Relaxed structures: I-42d CuGaSe2(110) on Pn-3m SiC2N4(100)

3 cells of CuGaSe2(110) on 3 of SiC2N4(100), with [1-11] along [010]; the film is strained by +3.3% and −2.3% in the plane and −0.2% along its normal. The learned potential PET-MAD placed the film on the substrate, for up to three pairs of terminations. DFT then relaxed up to 6 Å on each side of the interface, with the rest of the substrate held and the rest of the film rigid, and the same atoms of each slab alone.

The interface (36 C, 36 Cu, 36 Ga, 72 N, 72 Se and 18 Si atoms), relaxed in r2SCAN+rVV10:
270
Lattice="6.6394 0 0 0 19.9182 0 0 0 56" pbc="T T F"
N 6.245 0.364 7.05
N 6.245 7.003 7.05
N 6.245 13.642 7.05
C 5.954 1.145 7.872
C 5.954 7.785 7.872
C 5.954 14.424 7.872
N 5.714 2.079 8.752
N 5.714 8.718 8.752
N 5.714 15.358 8.752
Si 4.479 2.368 9.717
Si 4.479 9.007 9.717
Si 4.479 15.646 9.717
N 3.153 1.408 9.957
N 3.153 8.047 9.957
N 3.153 14.687 9.957
C 2.099 1.256 10.544
C 2.099 7.896 10.544
C 2.099 14.535 10.544
N 4.383 3.797 10.583
N 4.383 10.436 10.583
N 4.383 17.076 10.583
C 5.116 4.765 10.728
C 5.116 11.404 10.728
C 5.116 18.044 10.728
N 5.746 5.757 10.909
N 5.746 12.397 10.909
N 5.746 19.036 10.909
N 1.054 1.085 11.095
N 1.054 7.724 11.095
N 1.054 14.364 11.095
Si 0.052 0.044 11.98
Si 0.052 6.684 11.98
Si 0.052 13.323 11.98
N 5.674 0.966 12.91
N 0.966 5.673 12.91
N 5.674 7.605 12.91
N 0.966 12.313 12.91
N 5.674 14.245 12.91
N 0.966 18.952 12.91
C 4.98 1.66 13.604
C 1.66 4.98 13.604
C 4.98 8.299 13.604
C 1.66 11.619 13.604
C 4.98 14.939 13.604
C 1.66 18.258 13.604
N 4.286 2.354 14.298
N 2.354 4.286 14.298
N 4.286 8.993 14.298
N 2.354 10.925 14.298
N 4.286 15.633 14.298
N 2.354 17.564 14.298
Si 3.32 3.32 15.264
Si 3.32 9.959 15.264
Si 3.32 16.599 15.264
N 2.354 2.354 16.23
N 4.286 4.286 16.23
N 2.354 8.993 16.23
N 4.286 10.925 16.23
N 2.354 15.633 16.23
N 4.286 17.564 16.23
C 1.66 1.66 16.924
C 4.98 4.98 16.924
C 1.66 8.299 16.924
C 4.98 11.619 16.924
C 1.66 14.939 16.924
C 4.98 18.258 16.924
N 0.966 0.966 17.618
N 5.674 5.673 17.618
N 0.966 7.605 17.618
N 5.674 12.313 17.618
N 0.966 14.245 17.618
N 5.674 18.952 17.618
Si 0 0 18.583
Si 0 6.639 18.583
Si 0 13.279 18.583
N 5.674 0.966 19.549
N 0.966 5.673 19.549
N 5.674 7.605 19.549
N 0.966 12.313 19.549
N 5.674 14.245 19.549
N 0.966 18.952 19.549
C 4.98 1.66 20.243
C 1.66 4.98 20.243
C 4.98 8.299 20.243
C 1.66 11.619 20.243
C 4.98 14.939 20.243
C 1.66 18.258 20.243
N 4.286 2.354 20.937
N 2.354 4.286 20.937
N 4.286 8.993 20.937
N 2.354 10.925 20.937
N 4.286 15.633 20.937
N 2.354 17.564 20.937
Si 3.351 3.342 21.901
Si 3.268 9.91 21.899
Si 3.399 16.68 21.89
N 4.455 4.312 22.732
N 2.247 8.859 22.713
N 4.424 17.774 22.66
N 2.365 2.344 22.863
N 4.164 10.819 23.009
N 2.52 15.824 23.048
C 4.671 18.87 23.079
C 1.616 15.069 23.294
C 1.643 8.057 23.361
N 4.973 0.059 23.496
C 1.416 2.011 23.516
C 5.275 4.71 23.516
C 4.692 11.751 23.549
N 0.676 14.354 23.555
N 0.95 7.274 23.972
N 5.2 12.693 24.137
N 0.452 1.7 24.198
N 1.172 11.696 24.156
N 6.069 5.127 24.326
N 2.191 4.793 24.452
Si 0.199 13.028 24.47
Si 6.222 0.323 24.626
N 0.616 18.9 24.701
Si 0.902 5.811 24.797
C 1.526 10.813 24.944
C 2.962 4.112 25.127
C 0.229 17.788 25.079
N 6.508 16.695 25.425
N 3.747 3.383 25.65
N 1.86 9.9 25.626
Se 5.07 0.41 26.719
Se 2.872 6.894 26.8
Se 5.067 10.078 26.842
Se 0.49 13.524 26.759
Se 2.939 16.695 26.8
Ga 4.822 2.81 27.047
Se 0.452 3.564 26.983
Ga 0.631 15.942 26.978
Ga 2.805 9.258 27.092
Cu 0.809 5.932 27.174
Cu 3.132 19.001 27.274
Cu 5.206 12.339 27.472
Cu 6.031 19.254 28.729
Se 1.657 0.189 28.797
Cu 3.688 5.984 28.811
Ga 1.536 2.666 28.938
Se 5.972 6.837 28.873
Ga 6.048 9.317 28.877
Cu 1.51 12.531 28.853
Se 3.736 13.482 28.892
Ga 3.875 15.956 28.863
Se 6.13 16.826 28.92
Se 3.767 3.561 29.048
Se 1.655 10.16 29.009
Se 4.97 0.153 30.782
Ga 4.88 12.586 30.842
Se 0.489 13.481 30.823
Ga 2.695 19.23 30.831
Cu 4.883 2.537 30.902
Se 0.442 3.487 30.929
Ga 0.452 5.939 30.851
Se 2.703 6.826 30.855
Cu 2.723 9.218 30.926
Se 4.931 10.135 30.881
Cu 0.506 15.891 30.89
Se 2.737 16.779 30.86
Se 1.617 0.184 32.846
Cu 1.568 2.6 32.828
Se 3.796 3.499 32.814
Ga 3.795 5.958 32.843
Se 6.044 6.823 32.846
Cu 5.995 9.239 32.828
Se 1.583 10.138 32.814
Ga 1.582 12.598 32.843
Se 3.83 13.463 32.846
Cu 3.781 15.879 32.828
Se 6.009 16.777 32.814
Ga 6.008 19.237 32.843
Se 4.904 0.179 34.823
Ga 4.902 2.638 34.793
Se 0.51 3.505 34.789
Cu 0.463 5.923 34.81
Se 2.69 6.819 34.823
Ga 2.688 9.278 34.793
Se 4.937 10.144 34.789
Cu 4.889 12.562 34.81
Se 0.477 13.458 34.823
Ga 0.475 15.917 34.793
Se 2.724 16.784 34.789
Cu 2.676 19.201 34.81
Se 1.583 0.179 36.762
Ga 1.582 2.639 36.79
Se 3.83 3.503 36.794
Cu 3.781 5.919 36.775
Se 6.009 6.818 36.762
Ga 6.008 9.278 36.79
Se 1.617 10.143 36.794
Cu 1.568 12.559 36.775
Se 3.796 13.458 36.762
Ga 3.795 15.917 36.79
Se 6.044 16.782 36.794
Cu 5.995 19.198 36.775
Se 4.937 0.185 38.736
Ga 0.475 5.958 38.74
Se 2.724 6.824 38.736
Ga 4.902 12.597 38.74
Se 0.51 13.464 38.736
Ga 2.688 19.237 38.74
Cu 4.889 2.603 38.757
Se 0.477 3.499 38.77
Cu 2.676 9.242 38.757
Se 4.904 10.138 38.77
Cu 0.463 15.882 38.757
Se 2.69 16.778 38.77
Se 1.617 0.184 40.741
Cu 1.568 2.6 40.722
Se 3.796 3.499 40.709
Ga 3.795 5.958 40.737
Se 6.044 6.823 40.741
Cu 5.995 9.239 40.722
Se 1.583 10.138 40.709
Ga 1.582 12.598 40.737
Se 3.83 13.463 40.741
Cu 3.781 15.879 40.722
Se 6.009 16.777 40.709
Ga 6.008 19.237 40.737
Se 4.904 0.179 42.717
Ga 4.902 2.638 42.687
Se 0.51 3.505 42.684
Cu 0.463 5.923 42.704
Se 2.69 6.819 42.717
Ga 2.688 9.278 42.687
Se 4.937 10.144 42.684
Cu 4.889 12.562 42.704
Se 0.477 13.458 42.717
Ga 0.475 15.917 42.687
Se 2.724 16.784 42.684
Cu 2.676 19.201 42.704
Se 1.6 0.174 44.646
Se 6.027 6.814 44.646
Se 3.813 13.453 44.646
Ga 1.561 2.63 44.683
Se 3.814 3.5 44.696
Cu 3.792 5.917 44.677
Ga 5.987 9.27 44.683
Se 1.601 10.139 44.696
Cu 1.579 12.556 44.677
Ga 3.774 15.909 44.683
Se 6.027 16.778 44.696
Cu 6.005 19.195 44.677
Se 4.962 0.274 46.621
Se 0.429 3.499 46.637
Ga 0.546 5.954 46.617
Se 2.749 6.914 46.621
Se 4.855 10.139 46.637
Ga 4.973 12.594 46.617
Se 0.536 13.553 46.621
Se 2.642 16.778 46.637
Ga 2.759 19.233 46.617
Cu 4.708 2.785 46.832
Cu 2.495 9.424 46.832
Cu 0.282 16.064 46.832
Cu 2.012 2.424 48.015
Cu 6.438 9.063 48.015
Cu 4.225 15.703 48.015
Ga 4.102 5.605 48.09
Ga 1.888 12.245 48.09
Ga 6.315 18.884 48.09
Se 1.703 0.124 48.619
Se 6.129 6.763 48.619
Se 3.916 13.403 48.619
Se 3.87 3.478 48.957
Se 1.657 10.117 48.957
Se 6.083 16.756 48.957

The strained slab of I-42d CuGaSe2(110) alone (36 Cu, 36 Ga and 72 Se atoms), relaxed in r2SCAN+rVV10:
144
Lattice="6.6394 0 0 0 19.9182 0 0 0 35.84" pbc="T T F"
Se 4.965 0.155 6.727
Se 2.751 6.794 6.725
Se 0.539 13.433 6.726
Se 0.578 3.45 7.064
Se 5.005 10.089 7.063
Se 2.792 16.729 7.064
Ga 5.195 2.281 7.602
Ga 2.983 8.919 7.601
Ga 0.77 15.559 7.601
Cu 0.903 5.749 7.668
Cu 5.33 12.388 7.669
Cu 3.117 19.028 7.67
Cu 3.601 6.104 8.844
Cu 1.388 12.737 8.844
Cu 5.815 19.375 8.844
Se 1.528 0.169 9.055
Ga 1.637 2.624 9.062
Se 3.842 3.592 9.068
Se 5.955 6.809 9.055
Ga 6.064 9.264 9.061
Se 1.63 10.23 9.068
Se 3.742 13.448 9.055
Ga 3.85 15.902 9.061
Se 6.056 16.869 9.068
Se 4.916 0.174 10.986
Cu 4.895 2.598 11.005
Se 0.494 3.477 11.041
Ga 0.452 5.93 11.005
Se 2.703 6.814 10.986
Cu 2.683 9.238 11.007
Se 4.921 10.117 11.041
Ga 4.879 12.569 11.005
Se 0.49 13.453 10.986
Cu 0.47 15.877 11.007
Se 2.708 16.756 11.041
Ga 2.666 19.209 11.005
Se 1.616 0.174 13.002
Cu 1.567 2.59 12.984
Se 3.795 3.489 12.97
Ga 3.794 5.949 12.998
Se 6.042 6.814 13.002
Cu 5.994 9.23 12.984
Se 1.582 10.129 12.97
Ga 1.581 12.588 12.998
Se 3.829 13.453 13.002
Cu 3.78 15.869 12.984
Se 6.008 16.768 12.97
Ga 6.007 19.228 12.998
Ga 4.9 2.629 14.948
Se 0.509 3.495 14.945
Ga 2.687 9.268 14.948
Se 4.936 10.135 14.945
Ga 0.474 15.908 14.948
Se 2.722 16.774 14.945
Se 4.902 0.17 14.978
Cu 0.462 5.913 14.966
Se 2.689 6.809 14.978
Cu 4.888 12.552 14.966
Se 0.476 13.448 14.978
Cu 2.675 19.192 14.966
Se 1.582 0.17 16.917
Ga 1.581 2.629 16.945
Se 3.829 3.494 16.949
Cu 3.78 5.91 16.931
Se 6.008 6.809 16.917
Ga 6.007 9.268 16.945
Se 1.616 10.133 16.949
Cu 1.567 12.549 16.931
Se 3.795 13.448 16.917
Ga 3.794 15.908 16.945
Se 6.042 16.773 16.949
Cu 5.994 19.189 16.931
Se 4.936 0.175 18.892
Cu 4.888 2.593 18.913
Se 0.476 3.489 18.925
Ga 0.474 5.948 18.895
Se 2.722 6.815 18.892
Cu 2.675 9.233 18.913
Se 4.902 10.129 18.925
Ga 4.9 12.588 18.895
Se 0.509 13.454 18.892
Cu 0.462 15.872 18.913
Se 2.689 16.768 18.925
Ga 2.687 19.227 18.895
Se 1.616 0.174 20.896
Cu 1.567 2.59 20.878
Se 3.795 3.489 20.864
Ga 3.794 5.949 20.892
Se 6.042 6.814 20.896
Cu 5.994 9.23 20.878
Se 1.582 10.129 20.864
Ga 1.581 12.588 20.892
Se 3.829 13.453 20.896
Cu 3.78 15.869 20.878
Se 6.008 16.768 20.864
Ga 6.007 19.228 20.892
Ga 4.9 2.629 22.842
Se 0.509 3.495 22.839
Ga 2.687 9.268 22.842
Se 4.936 10.135 22.839
Ga 0.474 15.908 22.842
Se 2.722 16.774 22.839
Se 4.902 0.17 22.873
Cu 0.462 5.913 22.86
Se 2.689 6.809 22.873
Cu 4.888 12.552 22.86
Se 0.476 13.448 22.873
Cu 2.675 19.192 22.86
Se 1.599 0.165 24.801
Ga 1.56 2.621 24.839
Cu 3.79 5.907 24.832
Se 6.026 6.804 24.801
Ga 5.986 9.26 24.839
Cu 1.577 12.546 24.832
Se 3.812 13.444 24.801
Ga 3.773 15.899 24.839
Cu 6.003 19.186 24.832
Se 3.812 3.49 24.852
Se 1.599 10.13 24.852
Se 6.026 16.769 24.852
Se 4.961 0.265 26.776
Se 0.428 3.49 26.792
Ga 0.545 5.945 26.772
Se 2.748 6.904 26.776
Se 4.854 10.129 26.792
Ga 4.971 12.584 26.772
Se 0.535 13.544 26.776
Se 2.641 16.769 26.792
Ga 2.758 19.224 26.772
Cu 4.707 2.776 26.988
Cu 2.494 9.415 26.988
Cu 0.281 16.054 26.988
Cu 2.01 2.414 28.17
Ga 4.1 5.596 28.245
Cu 6.437 9.054 28.17
Ga 1.887 12.235 28.245
Cu 4.224 15.693 28.17
Ga 6.314 18.875 28.245
Se 1.702 0.114 28.774
Se 6.128 6.754 28.774
Se 3.915 13.393 28.774
Se 3.868 3.468 29.113
Se 1.655 10.107 29.113
Se 6.082 16.747 29.113
